Relaxed structures from a DFT study of these cases:
- the C-F pair (interstitial C and F on Cu's site) in Cu (Fm-3m); 108-site supercell
- interstitial C in Cu (Fm-3m); 108-site supercell
- F on Cu's site in Cu (Fm-3m); 108-site supercell

They can include metastable forms, forms that only their symmetry keeps from distorting, and reference structures, such as a clean host or a free molecule. Many lattices were held, and may come from another functional. Learned potentials proposed many of the starting structures, and made any amorphous part.

A supercell with interstitial C and F in place of Cu (1 C, 107 Cu and 1 F atoms), relaxed in r2SCAN:
109
Lattice="0 0 10.7158 10.7158 0 0 0 10.7158 0" pbc="T T T"
Cu 3.594 7.166 0
Cu 7.122 7.166 0
Cu 3.594 10.694 0
Cu 7.122 10.694 0
Cu 0 1.691 1.766
Cu 3.593 1.77 1.791
Cu 7.123 1.77 1.791
C 0 3.572 1.806
Cu 1.881 3.572 1.766
Cu 5.358 3.572 1.795
Cu 8.835 3.572 1.766
Cu 3.593 5.374 1.791
Cu 7.123 5.374 1.791
Cu 0 5.453 1.766
Cu 1.802 7.165 1.791
Cu 5.358 7.154 1.793
Cu 8.914 7.165 1.791
Cu 0 8.93 1.795
Cu 3.582 8.93 1.793
Cu 7.134 8.93 1.793
Cu 1.802 10.695 1.791
Cu 5.358 10.706 1.793
Cu 8.914 10.695 1.791
Cu 1.805 1.767 3.597
Cu 5.358 1.774 3.581
Cu 8.911 1.767 3.597
Cu 3.595 3.572 3.593
Cu 7.121 3.572 3.593
Cu 1.805 5.376 3.597
Cu 5.358 5.37 3.581
Cu 8.911 5.376 3.597
Cu 0 7.167 3.593
Cu 3.58 7.151 3.573
Cu 7.136 7.151 3.573
Cu 1.798 8.93 3.581
Cu 5.358 8.93 3.583
Cu 8.918 8.93 3.581
Cu 0 10.693 3.593
Cu 3.58 10.708 3.573
Cu 7.136 10.708 3.573
Cu 0 3.572 3.723
Cu 0 1.752 5.381
Cu 3.583 1.775 5.36
Cu 7.132 1.775 5.36
Cu 1.82 3.572 5.381
Cu 5.358 3.572 5.369
Cu 8.896 3.572 5.381
Cu 0 5.391 5.381
Cu 3.583 5.368 5.36
Cu 7.132 5.368 5.36
Cu 1.797 7.155 5.36
Cu 5.358 7.152 5.358
Cu 8.919 7.155 5.36
Cu 0 8.93 5.369
Cu 3.58 8.93 5.358
Cu 7.136 8.93 5.358
Cu 1.797 10.704 5.36
Cu 5.358 10.708 5.358
Cu 8.919 10.704 5.36
Cu 1.798 1.774 7.139
Cu 5.358 1.774 7.14
Cu 8.918 1.774 7.139
Cu 0 3.572 7.085
Cu 3.595 3.572 7.138
Cu 7.12 3.572 7.138
Cu 1.798 5.37 7.139
Cu 5.358 5.369 7.14
Cu 8.918 5.37 7.139
Cu 0 7.167 7.138
Cu 3.58 7.152 7.137
Cu 7.135 7.152 7.137
Cu 1.798 8.93 7.14
Cu 5.358 8.93 7.134
Cu 8.918 8.93 7.14
Cu 0 10.692 7.138
Cu 3.58 10.707 7.137
Cu 7.135 10.707 7.137
Cu 0 1.69 8.885
Cu 3.588 1.767 8.925
Cu 7.128 1.767 8.925
Cu 1.882 3.572 8.885
Cu 5.358 3.572 8.921
Cu 8.833 3.572 8.885
Cu 3.588 5.376 8.925
Cu 7.128 5.376 8.925
Cu 0 5.454 8.885
Cu 1.804 7.16 8.925
Cu 5.358 7.155 8.918
Cu 8.911 7.16 8.925
Cu 0 8.93 8.921
Cu 3.583 8.93 8.918
Cu 7.133 8.93 8.918
Cu 1.804 10.7 8.925
Cu 5.358 10.705 8.918
Cu 8.911 10.7 8.925
F 0 3.572 9.907
Cu 1.835 1.737 10.709
Cu 8.881 1.737 10.709
Cu 5.358 1.77 10.708
Cu 3.604 3.572 10.707
Cu 7.112 3.572 10.707
Cu 1.835 5.407 10.709
Cu 5.358 5.374 10.708
Cu 8.881 5.407 10.709
Cu 0 7.176 10.707
Cu 1.802 8.93 10.708
Cu 5.358 8.93 10.711
Cu 8.914 8.93 10.708
Cu 0 10.684 10.707

A supercell with interstitial C and F in place of Cu (1 C, 107 Cu and 1 F atoms), relaxed in r2SCAN:
109
Lattice="0 0 10.7158 10.7158 0 0 0 10.7158 0" pbc="T T T"
Cu 7.134 7.154 -0.001
Cu 3.602 10.685 0.018
C 0.04 3.532 1.747
Cu 10.7 1.642 1.798
Cu 3.616 1.771 1.812
Cu 7.13 1.769 1.791
Cu 1.93 3.588 1.798
Cu 5.364 3.573 1.788
Cu 8.829 3.574 1.792
Cu 3.603 5.383 1.791
Cu 7.124 5.378 1.794
Cu 10.714 5.458 1.792
Cu 1.803 7.157 1.791
Cu 5.36 7.156 1.792
Cu 8.91 7.164 1.794
Cu -0.001 8.924 1.788
Cu 3.578 8.927 1.79
Cu 7.132 8.928 1.792
Cu 1.801 10.672 1.812
Cu 5.36 10.71 1.79
Cu 8.905 10.684 1.791
Cu 1.806 1.765 3.58
Cu 5.373 1.776 3.593
Cu 8.897 1.763 3.604
Cu 3.603 3.577 3.594
Cu 7.123 3.577 3.593
Cu 1.809 5.391 3.604
Cu 5.364 5.373 3.587
Cu 8.908 5.38 3.596
Cu 3.584 7.154 3.579
Cu 7.136 7.152 3.584
Cu 10.711 7.164 3.593
Cu 1.796 8.915 3.593
Cu 5.359 8.928 3.582
Cu 8.914 8.924 3.587
Cu 3.582 10.706 3.575
Cu 7.134 10.704 3.579
Cu 10.711 10.685 3.594
Cu 10.712 3.576 3.673
Cu 3.582 1.78 5.358
Cu 7.133 1.782 5.37
Cu 10.712 1.767 5.367
Cu 1.805 3.576 5.367
Cu 5.36 3.576 5.368
Cu 8.911 3.576 5.38
Cu 3.585 5.367 5.365
Cu 7.137 5.367 5.366
Cu 10.712 5.377 5.38
Cu 1.79 7.154 5.37
Cu 5.359 7.153 5.366
Cu 8.921 7.151 5.366
Cu 3.579 8.931 5.363
Cu 7.135 8.929 5.366
Cu 10.712 8.928 5.368
Cu 1.792 10.706 5.358
Cu 5.357 10.709 5.363
Cu 8.921 10.703 5.365
Cu 1.795 1.777 7.12
Cu 5.362 1.779 7.138
Cu 8.91 1.773 7.13
Cu 0.004 3.568 7.138
Cu 3.58 3.577 7.137
Cu 7.133 3.575 7.142
Cu 1.799 5.378 7.13
Cu 5.361 5.369 7.141
Cu 8.917 5.371 7.138
Cu 3.58 7.152 7.144
Cu 7.136 7.151 7.144
Cu 10.713 7.155 7.142
Cu 1.793 8.926 7.138
Cu 5.356 8.932 7.146
Cu 8.918 8.926 7.141
Cu 3.575 10.712 7.144
Cu 7.135 10.708 7.144
Cu 10.711 10.708 7.137
Cu 3.62 1.8 8.89
Cu 7.138 1.779 8.921
Cu 10.678 1.77 8.883
Cu 1.802 3.609 8.883
Cu 5.365 3.579 8.923
Cu 8.905 3.576 8.897
Cu 3.586 5.366 8.919
Cu 7.137 5.366 8.919
Cu 10.712 5.382 8.897
Cu 1.793 7.15 8.921
Cu 5.359 7.152 8.924
Cu 8.922 7.151 8.919
Cu 3.577 8.932 8.93
Cu 7.136 8.929 8.924
Cu 10.709 8.923 8.923
Cu 1.772 10.668 8.89
Cu 5.355 10.711 8.93
Cu 8.922 10.701 8.919
F 1.959 1.612 10.354
Cu 10.692 3.596 10.573
Cu 5.37 1.779 10.71
Cu 8.913 1.764 10.695
Cu 3.627 3.608 10.705
Cu 7.132 3.576 10.7
Cu 1.808 5.375 10.695
Cu 5.375 5.381 10.707
Cu 8.898 5.39 10.696
Cu 3.581 7.149 10.711
Cu 10.712 7.156 10.7
Cu 1.793 8.918 10.71
Cu 5.363 8.924 10.712
Cu 8.906 8.912 10.707
Cu 7.139 10.706 10.711
Cu 10.68 10.661 10.705

A supercell with interstitial C and F in place of Cu (1 C, 107 Cu and 1 F atoms), relaxed in r2SCAN:
109
Lattice="0 0 10.7158 10.7158 0 0 0 10.7158 0" pbc="T T T"
Cu 0 1.683 1.784
Cu 3.595 1.765 1.789
Cu 7.121 1.765 1.789
C 0 3.608 1.751
Cu 1.905 3.58 1.79
Cu 5.358 3.568 1.791
Cu 8.811 3.58 1.79
Cu 3.606 5.385 1.796
Cu 7.11 5.385 1.796
Cu 0 5.51 1.848
Cu 1.845 7.185 1.822
Cu 5.358 7.165 1.791
Cu 8.871 7.185 1.822
Cu 0 8.922 1.784
Cu 3.585 8.94 1.786
Cu 7.13 8.94 1.786
Cu 1.798 10.691 1.786
Cu 5.358 10.709 1.788
Cu 8.918 10.691 1.786
Cu 1.811 1.763 3.59
Cu 5.358 1.773 3.588
Cu 8.904 1.763 3.59
Cu 3.598 3.569 3.593
Cu 7.118 3.569 3.593
Cu 1.814 5.387 3.599
Cu 5.358 5.367 3.591
Cu 8.901 5.387 3.599
Cu 0 7.192 3.599
Cu 3.599 7.16 3.596
Cu 7.117 7.16 3.596
Cu 1.8 8.94 3.586
Cu 5.358 8.941 3.583
Cu 8.916 8.94 3.586
Cu 0 10.701 3.593
Cu 3.581 10.711 3.579
Cu 7.135 10.711 3.579
Cu 0 3.556 3.679
Cu 0 1.764 5.381
Cu 3.582 1.778 5.366
Cu 7.134 1.778 5.366
Cu 1.807 3.567 5.375
Cu 5.358 3.567 5.369
Cu 8.909 3.567 5.375
Cu 0 5.378 5.372
Cu 3.582 5.361 5.365
Cu 7.134 5.361 5.365
Cu 1.796 7.16 5.365
Cu 5.358 7.155 5.37
Cu 8.92 7.16 5.365
Cu 0 8.939 5.369
Cu 3.578 8.938 5.367
Cu 7.137 8.938 5.367
Cu 1.792 10.71 5.364
Cu 5.358 10.713 5.366
Cu 8.924 10.71 5.364
Cu 1.803 1.767 7.141
Cu 5.358 1.773 7.141
Cu 8.913 1.767 7.141
Cu 0 3.557 7.126
Cu 3.585 3.565 7.14
Cu 7.131 3.565 7.14
Cu 1.807 5.37 7.13
Cu 5.358 5.362 7.14
Cu 8.909 5.37 7.13
Cu 0 7.16 7.136
Cu 3.589 7.154 7.132
Cu 7.127 7.154 7.132
Cu 1.79 8.934 7.146
Cu 5.358 8.936 7.146
Cu 8.926 8.934 7.146
Cu 0 10.708 7.139
Cu 3.578 10.708 7.145
Cu 7.138 10.708 7.145
Cu 0 5.319 8.829
Cu 0 1.755 8.894
Cu 3.581 1.774 8.919
Cu 7.134 1.774 8.919
Cu 1.814 3.565 8.899
Cu 5.358 3.565 8.915
Cu 8.901 3.565 8.899
Cu 3.587 5.364 8.913
Cu 7.129 5.364 8.913
Cu 1.822 7.161 8.893
Cu 5.358 7.154 8.921
Cu 8.894 7.161 8.893
Cu 0 8.931 8.922
Cu 3.577 8.933 8.928
Cu 7.139 8.933 8.928
Cu 1.79 10.702 8.927
Cu 5.358 10.708 8.924
Cu 8.926 10.702 8.927
Cu 0 3.529 10.573
F 0 6.628 10.557
Cu 3.585 -0.001 10.712
Cu 7.131 -0.001 10.712
Cu 1.813 1.759 10.694
Cu 5.358 1.773 10.706
Cu 8.903 1.759 10.694
Cu 3.608 3.561 10.696
Cu 7.107 3.561 10.696
Cu 1.872 5.346 10.703
Cu 8.844 5.346 10.703
Cu 5.358 5.373 10.704
Cu 3.582 7.162 10.712
Cu 7.134 7.162 10.712
Cu 1.797 8.932 10.708
Cu 5.358 8.937 10.708
Cu 8.919 8.932 10.708
Cu 0 10.685 10.701
